Relaxed structures: F-43m ZnSe(110) on I-42d AgGaSe2(101)

5 cells of ZnSe(110) on 3 of AgGaSe2(101), with [1-12] along [11-1]; the film is strained by +4.3% and −4.7% in the plane and +0.9% along its normal. The learned potential PET-MAD placed the film on the substrate, for up to three pairs of terminations. DFT then relaxed up to 6 Å on each side of the interface, with the rest of the substrate held and the rest of the film rigid, and the same atoms of each slab alone.

The interface (30 Ag, 30 Ga, 110 Se and 50 Zn atoms), relaxed in r2SCAN+rVV10:
220
Lattice="-2.9908 6.2408 0 -14.9538 -6.2408 0 0 0 60.48" pbc="T T F"
Se -16.352 -2.275 7.668
Se -10.371 -2.275 7.668
Se -7.38 3.966 7.668
Se -13.336 -4.644 8.488
Se -10.345 1.597 8.488
Se -4.364 1.597 8.488
Ga -15.307 -0.515 8.758
Ga -9.325 -0.515 8.758
Ga -3.344 -0.515 8.758
Ga -11.962 -2.857 9.343
Ga -8.971 3.384 9.343
Ga -2.99 3.384 9.343
Se -13.319 -0.884 9.972
Se -7.338 -0.884 9.972
Se -4.347 5.357 9.972
Ag -14.793 -5.023 10.644
Ag -11.802 1.218 10.644
Ag -5.821 1.218 10.644
Se -10.681 -3.306 11.363
Se -7.69 2.935 11.363
Se -1.709 2.935 11.363
Ag -14.954 -1.395 11.983
Ag -8.972 -1.395 11.983
Ag -5.982 4.845 11.983
Se -16.449 0.619 12.838
Se -10.468 0.619 12.838
Se -4.486 0.619 12.838
Ga -11.963 -3.792 13.333
Ga -8.972 2.449 13.333
Ga -2.991 2.449 13.333
Se -13.274 -1.873 13.989
Se -7.293 -1.873 13.989
Se -4.302 4.367 13.989
Ga -14.954 -6.196 14.645
Ga -11.963 0.045 14.645
Ga -5.981 0.045 14.645
Se -10.468 -4.365 15.14
Se -7.477 1.875 15.14
Se -1.495 1.875 15.14
Ag -14.954 -2.359 15.958
Ag -8.972 -2.359 15.958
Ag -5.981 3.882 15.958
Se -16.633 -0.44 16.614
Se -10.652 -0.44 16.614
Se -4.67 -0.44 16.614
Ag -11.963 -4.762 17.27
Ag -8.972 1.478 17.27
Ag -2.991 1.478 17.27
Se -13.458 -2.756 18.088
Se -7.477 -2.756 18.088
Se -4.486 3.485 18.088
Ga -11.963 -0.925 18.583
Ga -5.981 -0.925 18.583
Ga -2.991 5.315 18.583
Se -13.274 0.993 19.239
Se -7.293 0.993 19.239
Se -1.311 0.993 19.239
Ga -14.954 -3.329 19.895
Ga -8.972 -3.329 19.895
Ga -5.981 2.912 19.895
Se -16.449 -1.499 20.39
Se -10.468 -1.499 20.39
Se -4.486 -1.499 20.39
Ag -14.954 0.508 21.208
Ag -8.972 0.508 21.208
Ag -2.991 0.508 21.208
Se -13.642 -3.815 21.864
Se -10.652 2.426 21.864
Se -4.67 2.426 21.864
Ag -11.963 -1.896 22.52
Ag -5.981 -1.896 22.52
Ag -2.991 4.345 22.52
Se -13.458 0.111 23.338
Se -7.477 0.111 23.338
Se -1.495 0.111 23.338
Ga -14.954 -4.3 23.833
Ga -11.963 1.941 23.833
Ga -5.981 1.941 23.833
Se -16.265 -2.381 24.489
Se -10.284 -2.381 24.489
Se -7.293 3.86 24.489
Ga -14.954 -0.463 25.145
Ga -8.972 -0.463 25.145
Ga -2.991 -0.463 25.145
Se -13.458 -4.873 25.64
Se -10.468 1.368 25.64
Se -4.486 1.368 25.64
Ag -11.963 -2.867 26.458
Ag -8.972 3.374 26.458
Ag -2.991 3.374 26.458
Se -13.642 -0.948 27.114
Se -7.661 -0.948 27.114
Se -4.67 5.293 27.114
Ag -11.941 0.924 27.746
Ag -14.879 -5.31 27.847
Ag -5.938 0.916 27.793
Se -10.463 -3.323 28.547
Se -16.38 -3.233 28.576
Se -7.462 2.911 28.585
Ga -9.001 -1.493 29.032
Ga -14.937 -1.372 29.113
Ga -5.961 4.732 29.078
Se -10.346 0.391 29.726
Se -4.194 0.484 29.696
Se -16.235 0.538 29.899
Ga -11.88 -3.717 30.448
Ga -8.991 2.281 30.356
Ga -2.883 2.427 30.398
Se -7.413 -2.042 30.743
Se -13.34 -1.819 30.864
Se -4.412 4.252 30.878
Ag -6.133 0.169 31.3
Ag -11.85 0.286 31.863
Ag -17.73 -0.012 31.968
Se -8.002 1.577 32.408
Se -1.889 1.649 32.412
Se -10.793 -4.264 32.498
Ag -14.729 -3.228 32.456
Ag -5.771 2.829 32.455
Ag -8.787 -2.773 32.83
Se -11.254 -0.181 34.401
Se -3.062 5.012 34.381
Zn -11.146 -2.647 34.496
Se -6.822 -2.444 34.538
Se -4.878 1.323 34.507
Zn -9.339 1.352 34.523
Zn -2.742 2.568 34.517
Se -13.365 -3.675 34.647
Zn -4.93 -1.03 34.877
Zn -16.213 0.212 34.981
Zn -12.473 0.553 36.409
Zn -4.241 5.661 36.445
Se -9.909 -3.251 36.526
Se -8.149 0.628 36.536
Zn -6.067 1.893 36.533
Se -1.597 1.858 36.547
Se -6.348 4.365 36.495
Zn -14.507 -3.072 36.648
Zn -7.911 -1.844 36.597
Se -14.65 -0.62 36.573
Zn -11.116 -2.521 38.527
Se -11.411 -0.064 38.537
Se -3.067 4.983 38.51
Se -13.22 -3.77 38.585
Se -6.636 -2.512 38.565
Zn -4.549 -1.223 38.555
Zn -15.92 0.024 38.569
Se -4.86 1.232 38.553
Zn -9.353 1.267 38.556
Zn -2.785 2.524 38.566
Zn -14.426 -3.112 40.567
Se -9.93 -3.149 40.567
Zn -7.847 -1.864 40.567
Se -14.715 -0.652 40.567
Zn -12.632 0.632 40.567
Se -8.135 0.596 40.567
Se -1.556 1.844 40.567
Zn -6.052 1.881 40.567
Se -6.341 4.34 40.567
Zn -4.258 5.625 40.567
Se -13.22 -3.773 42.58
Zn -11.137 -2.488 42.581
Se -6.64 -2.525 42.58
Zn -4.557 -1.24 42.581
Zn -15.922 0.008 42.581
Se -11.425 -0.028 42.58
Se -4.845 1.22 42.58
Zn -9.342 1.256 42.581
Zn -2.763 2.505 42.581
Se -3.051 4.964 42.58
Zn -14.426 -3.112 44.594
Se -9.93 -3.149 44.594
Zn -7.847 -1.864 44.594
Se -14.715 -0.652 44.594
Zn -12.632 0.632 44.594
Se -8.135 0.596 44.594
Se -1.556 1.844 44.594
Zn -6.052 1.881 44.594
Se -6.341 4.34 44.594
Zn -4.258 5.625 44.594
Se -13.22 -3.773 46.607
Zn -11.137 -2.488 46.607
Se -6.64 -2.525 46.607
Zn -4.557 -1.24 46.607
Zn -15.922 0.008 46.607
Se -11.425 -0.028 46.607
Se -4.845 1.22 46.607
Zn -9.342 1.256 46.607
Zn -2.763 2.505 46.607
Se -3.051 4.964 46.607
Zn -14.433 -3.104 48.602
Se -9.946 -3.139 48.642
Zn -7.854 -1.856 48.602
Se -14.732 -0.643 48.642
Zn -12.639 0.641 48.602
Se -8.152 0.605 48.642
Zn -6.059 1.889 48.602
Se -1.572 1.853 48.642
Se -6.357 4.35 48.642
Zn -4.265 5.633 48.602
Se -13.221 -3.771 50.622
Se -6.641 -2.523 50.622
Se -11.426 -0.027 50.622
Se -4.847 1.222 50.622
Se -3.052 4.966 50.622
Zn -11.126 -2.494 50.715
Zn -4.546 -1.246 50.715
Zn -15.911 0.003 50.715
Zn -9.332 1.251 50.715
Zn -2.752 2.499 50.715
Zn -14.79 -2.904 52.213
Zn -8.21 -1.656 52.213
Zn -1.63 -0.408 52.213
Zn -12.995 0.84 52.213
Zn -6.416 2.088 52.213
Se -10.053 -3.073 52.817
Se -14.838 -0.576 52.817
Se -8.259 0.672 52.817
Se -1.679 1.92 52.817
Se -6.464 4.416 52.817

The strained slab of F-43m ZnSe(110) alone (50 Se and 50 Zn atoms), relaxed in r2SCAN+rVV10:
100
Lattice="-2.9908 6.2408 0 -14.9538 -6.2408 0 0 0 32" pbc="T T F"
Se -13.344 -3.699 6.771
Se -6.764 -2.451 6.771
Se -11.549 0.046 6.771
Se -4.97 1.294 6.771
Se -3.175 5.038 6.771
Zn -11.5 -2.283 7.374
Zn -4.921 -1.034 7.374
Zn -16.286 0.214 7.374
Zn -9.706 1.462 7.374
Zn -3.126 2.71 7.374
Zn -14.416 -3.12 8.872
Zn -7.837 -1.872 8.872
Zn -12.622 0.624 8.872
Zn -6.042 1.872 8.872
Zn -4.248 5.617 8.872
Se -9.931 -3.15 8.966
Se -14.716 -0.653 8.966
Se -8.137 0.595 8.966
Se -1.557 1.843 8.966
Se -6.342 4.339 8.966
Se -13.237 -3.765 10.946
Se -6.657 -2.517 10.946
Se -11.442 -0.021 10.946
Se -4.863 1.227 10.946
Se -3.068 4.972 10.946
Zn -11.144 -2.482 10.984
Zn -4.565 -1.234 10.984
Zn -15.93 0.015 10.984
Zn -9.35 1.263 10.984
Zn -2.77 2.511 10.984
Se -9.93 -3.151 12.98
Zn -14.426 -3.115 12.98
Zn -7.847 -1.866 12.98
Se -14.715 -0.655 12.98
Zn -12.632 0.63 12.98
Se -8.135 0.593 12.98
Se -1.556 1.841 12.98
Zn -6.052 1.878 12.98
Se -6.341 4.338 12.98
Zn -4.258 5.623 12.98
Se -13.22 -3.775 14.993
Zn -11.137 -2.49 14.993
Se -6.64 -2.527 14.993
Zn -4.557 -1.242 14.993
Zn -15.922 0.006 14.993
Se -11.425 -0.031 14.993
Se -4.845 1.217 14.993
Zn -9.342 1.254 14.993
Zn -2.763 2.502 14.993
Se -3.051 4.962 14.993
Se -9.93 -3.151 17.006
Zn -14.426 -3.115 17.007
Zn -7.847 -1.866 17.007
Se -14.715 -0.655 17.006
Zn -12.632 0.63 17.007
Se -8.135 0.593 17.006
Se -1.556 1.841 17.006
Zn -6.052 1.878 17.007
Se -6.341 4.338 17.006
Zn -4.258 5.623 17.007
Se -13.22 -3.775 19.02
Zn -11.137 -2.49 19.02
Se -6.64 -2.527 19.02
Zn -4.557 -1.242 19.02
Zn -15.922 0.006 19.02
Se -11.425 -0.031 19.02
Se -4.845 1.217 19.02
Zn -9.342 1.254 19.02
Zn -2.763 2.502 19.02
Se -3.051 4.962 19.02
Zn -14.433 -3.106 21.015
Zn -7.853 -1.858 21.015
Zn -12.639 0.638 21.015
Zn -6.059 1.886 21.015
Zn -4.265 5.631 21.015
Se -9.946 -3.142 21.055
Se -14.732 -0.645 21.055
Se -8.152 0.603 21.055
Se -1.572 1.851 21.055
Se -6.357 4.347 21.055
Se -13.221 -3.774 23.034
Se -6.641 -2.525 23.034
Se -11.426 -0.029 23.034
Se -4.847 1.219 23.034
Se -3.052 4.964 23.034
Zn -11.126 -2.496 23.127
Zn -4.546 -1.248 23.127
Zn -15.911 0 23.127
Zn -9.332 1.248 23.127
Zn -2.752 2.497 23.127
Zn -14.79 -2.907 24.626
Zn -8.21 -1.659 24.626
Zn -1.63 -0.41 24.626
Zn -12.995 0.838 24.626
Zn -6.416 2.086 24.626
Se -10.053 -3.075 25.23
Se -14.838 -0.579 25.23
Se -8.259 0.669 25.23
Se -1.679 1.918 25.23
Se -6.464 4.414 25.23

The interface (30 Ag, 30 Ga, 110 Se and 50 Zn atoms), relaxed in r2SCAN+rVV10:
220
Lattice="-2.9908 6.2408 0 -14.9538 -6.2408 0 0 0 60.48" pbc="T T F"
Se -14.061 0.16 7.669
Se -8.079 0.16 7.669
Se -2.098 0.16 7.669
Ag -12.154 -1.287 8.215
Ag -6.172 -1.287 8.215
Ag -3.182 4.954 8.215
Ag -15.261 -4.776 9.002
Ag -12.27 1.465 9.002
Ag -6.289 1.465 9.002
Se -16.313 -2.357 9.495
Se -10.332 -2.358 9.495
Se -7.341 3.883 9.495
Ga -14.873 -0.385 9.83
Ga -8.891 -0.385 9.83
Ga -2.91 -0.385 9.83
Se -13.243 -4.753 10.604
Se -10.252 1.488 10.604
Se -4.271 1.488 10.604
Ga -11.958 -2.797 11.245
Ga -8.967 3.444 11.245
Ga -2.985 3.444 11.245
Se -13.462 -0.981 11.729
Se -7.48 -0.981 11.729
Se -4.489 5.259 11.729
Ag -14.954 -5.225 12.55
Ag -11.963 1.016 12.55
Ag -5.981 1.016 12.55
Se -10.652 -3.307 13.206
Se -7.661 2.934 13.206
Se -1.679 2.934 13.206
Ag -14.954 -1.388 13.862
Ag -8.972 -1.388 13.862
Ag -5.981 4.853 13.862
Se -16.449 0.619 14.68
Se -10.468 0.619 14.68
Se -4.486 0.619 14.68
Ga -11.963 -3.792 15.175
Ga -8.972 2.449 15.175
Ga -2.991 2.449 15.175
Se -13.274 -1.873 15.831
Se -7.293 -1.873 15.831
Se -4.302 4.367 15.831
Ga -14.954 -6.196 16.487
Ga -11.963 0.045 16.487
Ga -5.981 0.045 16.487
Se -10.468 -4.365 16.982
Se -7.477 1.875 16.982
Se -1.495 1.875 16.982
Ag -14.954 -2.359 17.8
Ag -8.972 -2.359 17.8
Ag -5.981 3.882 17.8
Se -16.633 -0.44 18.456
Se -10.652 -0.44 18.456
Se -4.67 -0.44 18.456
Ag -11.963 -4.762 19.112
Ag -8.972 1.478 19.112
Ag -2.991 1.478 19.112
Se -13.458 -2.756 19.93
Se -7.477 -2.756 19.93
Se -4.486 3.485 19.93
Ga -11.963 -0.925 20.425
Ga -5.981 -0.925 20.425
Ga -2.991 5.315 20.425
Se -13.274 0.993 21.081
Se -7.293 0.993 21.081
Se -1.311 0.993 21.081
Ga -14.954 -3.329 21.737
Ga -8.972 -3.329 21.737
Ga -5.981 2.912 21.737
Se -16.449 -1.499 22.232
Se -10.468 -1.499 22.232
Se -4.486 -1.499 22.232
Ag -14.954 0.508 23.05
Ag -8.972 0.508 23.05
Ag -2.991 0.508 23.05
Se -13.642 -3.815 23.706
Se -10.652 2.426 23.706
Se -4.67 2.426 23.706
Ag -11.963 -1.896 24.362
Ag -5.981 -1.896 24.362
Ag -2.991 4.345 24.362
Se -13.458 0.111 25.18
Se -7.477 0.111 25.18
Se -1.495 0.111 25.18
Ga -14.954 -4.3 25.675
Ga -11.963 1.941 25.675
Ga -5.981 1.941 25.675
Se -16.265 -2.381 26.331
Se -10.284 -2.381 26.331
Se -7.293 3.86 26.331
Ga -14.954 -0.463 26.987
Ga -8.972 -0.463 26.987
Ga -2.991 -0.463 26.987
Se -13.458 -4.873 27.482
Se -10.468 1.368 27.482
Se -4.486 1.368 27.482
Ag -2.96 3.346 28.31
Ag -8.977 3.404 28.352
Ag -11.791 -2.973 28.456
Se -13.564 -0.977 28.889
Se -7.777 -0.977 29.001
Se -4.738 5.173 28.951
Ag -14.93 -5.512 29.512
Ag -11.877 0.931 29.635
Ag -6.021 0.906 29.573
Se -16.299 -3.376 30.326
Se -7.462 2.952 30.472
Se -10.4 -3.387 30.681
Ga -14.913 -1.48 30.8
Ga -6.082 4.894 30.942
Ga -9.059 -1.335 31.065
Se -16.451 0.195 31.57
Se -4.293 0.636 31.557
Se -10.42 0.541 31.787
Ga -2.948 2.552 32.041
Ga -12.168 -4.148 32.207
Ga -9.035 2.449 32.23
Se -7.044 -1.564 32.431
Se -13.188 -1.946 32.473
Se -4.477 4.273 32.695
Se -1.612 2.921 34.315
Zn -14.548 -1.812 34.422
Se -14.63 0.873 34.429
Se -7.947 1.872 34.393
Se -10.113 -1.782 34.471
Zn -7.936 -0.723 34.546
Zn -5.996 3.436 34.538
Se -3.694 -0.495 34.649
Zn -1.633 0.564 34.935
Zn -9.781 -4.01 35.084
Zn -12.949 -4.809 36.442
Zn -9.205 2.578 36.432
Zn -2.751 3.678 36.42
Se -13.375 -2.383 36.496
Zn -11.2 -1.219 36.507
Se -17.908 -0.068 36.511
Se -4.893 2.557 36.546
Se -6.705 -1.254 36.575
Se -11.289 1.258 36.621
Zn -4.669 0.095 36.696
Se -9.995 -1.859 38.549
Se -14.748 0.699 38.496
Zn -1.227 0.661 38.519
Se -8.125 1.894 38.536
Se -1.575 3.114 38.512
Zn -14.488 -1.772 38.577
Zn -7.909 -0.579 38.569
Se -3.338 -0.578 38.604
Zn -12.628 1.945 38.563
Zn -6.063 3.218 38.563
Zn -12.944 -4.931 40.564
Se -13.233 -2.471 40.564
Zn -11.15 -1.186 40.564
Se -6.653 -1.223 40.564
Se -0.073 0.025 40.564
Zn -4.57 0.062 40.564
Se -11.438 1.273 40.564
Se -4.859 2.522 40.564
Zn -9.355 2.558 40.564
Zn -2.776 3.806 40.564
Zn -14.44 -1.811 42.577
Se -9.943 -1.847 42.577
Zn -7.86 -0.562 42.577
Se -3.363 -0.599 42.577
Se -14.728 0.649 42.577
Zn -1.28 0.686 42.577
Zn -12.645 1.934 42.577
Se -8.148 1.897 42.577
Se -1.569 3.145 42.577
Zn -6.065 3.182 42.577
Zn -12.944 -4.931 44.591
Se -13.233 -2.471 44.591
Zn -11.15 -1.186 44.591
Se -6.653 -1.223 44.591
Se -0.073 0.025 44.591
Zn -4.57 0.062 44.591
Se -11.438 1.273 44.591
Se -4.859 2.522 44.591
Zn -9.355 2.558 44.591
Zn -2.776 3.806 44.591
Zn -14.44 -1.811 46.604
Se -9.943 -1.847 46.604
Zn -7.86 -0.562 46.604
Se -3.363 -0.599 46.604
Se -14.728 0.649 46.604
Zn -1.28 0.686 46.604
Zn -12.645 1.934 46.604
Se -8.148 1.897 46.604
Se -1.569 3.145 46.604
Zn -6.065 3.182 46.604
Zn -12.951 -4.923 48.599
Se -13.249 -2.462 48.639
Zn -11.156 -1.178 48.599
Se -6.67 -1.213 48.639
Se -0.09 0.035 48.639
Zn -4.577 0.07 48.599
Se -11.455 1.283 48.639
Se -4.875 2.531 48.639
Zn -9.362 2.566 48.599
Zn -2.782 3.815 48.599
Se -9.944 -1.846 50.619
Se -3.364 -0.597 50.619
Se -14.729 0.651 50.619
Se -8.149 1.899 50.619
Se -1.57 3.147 50.619
Zn -14.429 -1.816 50.711
Zn -7.849 -0.568 50.711
Zn -1.27 0.68 50.711
Zn -12.635 1.928 50.711
Zn -6.055 3.176 50.711
Zn -13.307 -4.723 52.21
Zn -11.513 -0.979 52.21
Zn -4.933 0.269 52.21
Zn -9.719 2.766 52.21
Zn -3.139 4.014 52.21
Se -13.356 -2.395 52.814
Se -6.776 -1.147 52.814
Se -0.197 0.101 52.814
Se -11.562 1.349 52.814
Se -4.982 2.598 52.814
